Relaxed structures: Fm-3m Al(111) on I4/mmm VNi3(112)

6 cells of Al(111) on 2 of VNi3(112), with [1-21] along [1-10]; the film is strained by +2.5% and +1.1% in the plane and −1.3% along its normal. The learned potential PET-MAD placed the film on the substrate, for up to three pairs of terminations. DFT then relaxed up to 6 Å on each side of the interface, with the rest of the substrate held and the rest of the film rigid, and the same atoms of each slab alone.

The interface (Al36Ni36V12), relaxed in r2SCAN+rVV10:
84
Lattice="0 4.9271 0 -8.6499 0 0 0 0 38.4" pbc="T T F"
Ni -7.011 0 7.443
Ni -2.686 0 7.443
Ni -4.854 1.215 7.467
Ni -0.529 1.215 7.467
V -6.992 2.464 7.527
V -2.667 2.464 7.527
Ni -4.854 3.714 7.468
Ni -0.528 3.714 7.468
V -5.609 0 9.413
V -1.284 0 9.413
Ni -5.59 2.464 9.444
Ni -1.265 2.464 9.444
Ni -7.754 1.237 9.472
Ni -3.429 1.237 9.472
Ni -7.754 3.687 9.473
Ni -3.429 3.687 9.473
Ni -8.521 0.001 11.476
Ni -4.196 0.001 11.476
Ni -6.351 1.23 11.47
Ni -2.026 1.23 11.47
V -8.514 2.463 11.49
V -4.189 2.463 11.49
Ni -6.351 3.695 11.47
Ni -2.026 3.695 11.47
V -7.129 0.005 13.469
Ni -4.953 1.23 13.496
Ni -0.64 1.232 13.493
Ni -7.109 2.463 13.492
Ni -2.784 2.462 13.494
Ni -4.965 3.692 13.492
Ni -0.627 3.693 13.499
V -2.802 4.919 13.468
Ni -5.735 0.006 15.493
Ni -7.904 1.238 15.5
Ni -3.535 1.236 15.519
Ni -7.858 3.686 15.524
Ni -3.581 3.687 15.505
Ni -1.409 4.919 15.494
V -5.689 2.442 15.555
V -1.365 2.48 15.562
V -4.334 0.041 17.444
V -0.003 4.89 17.438
Ni -6.565 1.228 17.497
Ni -2.058 1.208 17.529
Ni -6.38 3.717 17.536
Ni -2.24 3.7 17.502
Ni -4.308 2.377 17.686
Ni -8.637 2.538 17.708
Al -5.718 1.24 19.623
Al -3.004 1.214 19.646
Al -1.385 3.702 19.629
Al -0.053 1.226 19.701
Al -7.332 3.722 19.651
Al -4.376 3.667 19.685
Al -7.231 0.391 21.919
Al -1.51 0.391 21.915
Al -0.044 2.844 21.939
Al -5.818 2.857 21.892
Al -2.915 2.853 21.898
Al -4.368 0.374 21.95
Al -7.255 2.013 24.176
Al -4.372 2.013 24.176
Al -1.489 2.013 24.176
Al -5.814 4.477 24.176
Al -2.93 4.477 24.176
Al -0.047 4.477 24.176
Al -5.814 1.192 26.443
Al -2.93 1.192 26.443
Al -0.047 1.192 26.443
Al -7.255 3.655 26.443
Al -4.372 3.655 26.443
Al -1.489 3.655 26.443
Al -7.254 0.376 28.707
Al -4.371 0.376 28.707
Al -1.487 0.376 28.707
Al -5.812 2.84 28.707
Al -2.929 2.84 28.707
Al -0.046 2.84 28.707
Al -7.258 2.018 31
Al -4.375 2.018 31
Al -1.491 2.018 31
Al -5.816 4.482 31
Al -2.933 4.482 31
Al -0.05 4.482 31

The strained slab of Fm-3m Al(111) alone (Al36), relaxed in r2SCAN+rVV10:
36
Lattice="0 4.9271 0 -8.6499 0 0 0 0 25.6" pbc="T T F"
Al -5.816 1.214 7.109
Al -2.933 1.214 7.109
Al -0.05 1.214 7.109
Al -7.258 3.677 7.109
Al -4.375 3.677 7.109
Al -1.491 3.677 7.109
Al -7.256 0.394 9.403
Al -4.373 0.394 9.403
Al -1.489 0.394 9.403
Al -5.814 2.858 9.403
Al -2.931 2.858 9.403
Al -0.048 2.858 9.403
Al -7.258 2.045 11.667
Al -4.375 2.045 11.667
Al -1.491 2.045 11.667
Al -5.816 4.509 11.667
Al -2.933 4.509 11.667
Al -0.05 4.509 11.667
Al -5.816 1.224 13.934
Al -2.933 1.224 13.934
Al -0.05 1.224 13.934
Al -7.258 3.688 13.934
Al -4.375 3.688 13.934
Al -1.491 3.688 13.934
Al -7.256 0.408 16.198
Al -4.373 0.408 16.198
Al -1.49 0.408 16.198
Al -5.815 2.872 16.198
Al -2.932 2.872 16.198
Al -0.048 2.872 16.198
Al -7.261 2.05 18.491
Al -4.377 2.05 18.491
Al -1.494 2.05 18.491
Al -5.819 4.514 18.491
Al -2.936 4.514 18.491
Al -0.052 4.514 18.491
